Relaxed point defects in CaNb2O6 (C2/m)

Each is one defect in a periodic cell, named by the atoms that it adds and removes. Nearby atoms may have rearranged, and its site needn't be the most stable one. Unless it was free, the lattice is the bulk crystal's, which may come from another functional.

One O vacancy (Ca8Nb16O47), relaxed in r2SCAN:
71
Lattice="-9.9891 0 -0.0023 3.1536 -7.6325 -6.5044 -16.2962 0 13.0065" pbc="T T T"
O -3.002 -5.851 -4.461
Nb -4.806 -5.775 -4.08
O -0.211 -5.722 -3.689
O -6.567 -5.757 -2.812
O -1.651 -3.824 -2.847
Nb -2.028 -5.728 -2.399
Nb -7.003 -3.827 -2.421
O -3.836 -5.771 -2.029
O -8.803 -3.822 -2.029
O -11.234 -5.678 -0.772
O -6.227 -3.821 -0.79
O -1.243 -1.947 -0.795
Ca -4.979 -5.728 0.004
Ca -9.951 -3.793 0.015
Ca -4.993 -1.893 0.013
O -8.747 -5.729 0.77
O -3.751 -3.809 0.778
O -8.756 -1.776 0.814
O -3.739 0 0.789
O -16.151 -5.728 2.018
O -11.145 -3.786 2.018
O -6.155 -1.781 2.043
O -11.148 0 2.018
Nb -7.964 -5.717 2.397
Nb -12.947 -3.81 2.398
Nb -7.959 -1.857 2.425
Nb -12.936 0 2.417
O -13.351 -5.72 2.804
O -8.369 -3.802 2.786
O -13.353 -1.91 2.813
O -9.781 -5.717 3.684
O -14.793 -3.809 3.655
O -9.72 -1.875 3.692
O -4.732 0 3.765
Nb -15.182 -5.714 4.084
Nb -10.157 -3.806 4.084
Nb -15.17 -1.904 4.103
Nb -10.164 0 4.114
O -16.979 -5.717 4.474
O -11.957 -3.81 4.475
O -6.989 -1.862 4.475
O -11.983 0 4.466
O -14.386 -5.686 5.707
O -19.37 -3.811 5.712
O -14.388 -1.955 5.732
O -9.359 0 5.73
Ca -18.135 -5.739 6.516
Ca -13.104 -3.839 6.52
Ca -18.122 -1.904 6.507
Ca -13.164 0 6.475
O -21.898 -5.857 7.316
O -16.893 -3.824 7.281
O -11.901 -1.903 7.274
O -16.885 0 7.286
O -14.298 -3.846 8.523
O -19.304 -1.905 8.522
O -14.302 0 8.519
Nb -16.1 -3.822 8.903
Nb -21.106 -1.915 8.899
Nb -16.098 0 8.913
O -21.511 -3.83 9.288
O -16.504 -1.913 9.308
O -21.504 0 9.307
O -22.924 -1.915 10.186
O -17.919 0 10.215
Nb -18.336 -1.918 10.589
Nb -13.327 0 10.594
O -20.133 -1.916 10.978
O -15.127 0 10.975
O -22.515 0 12.207
Ca -16.361 0 12.97
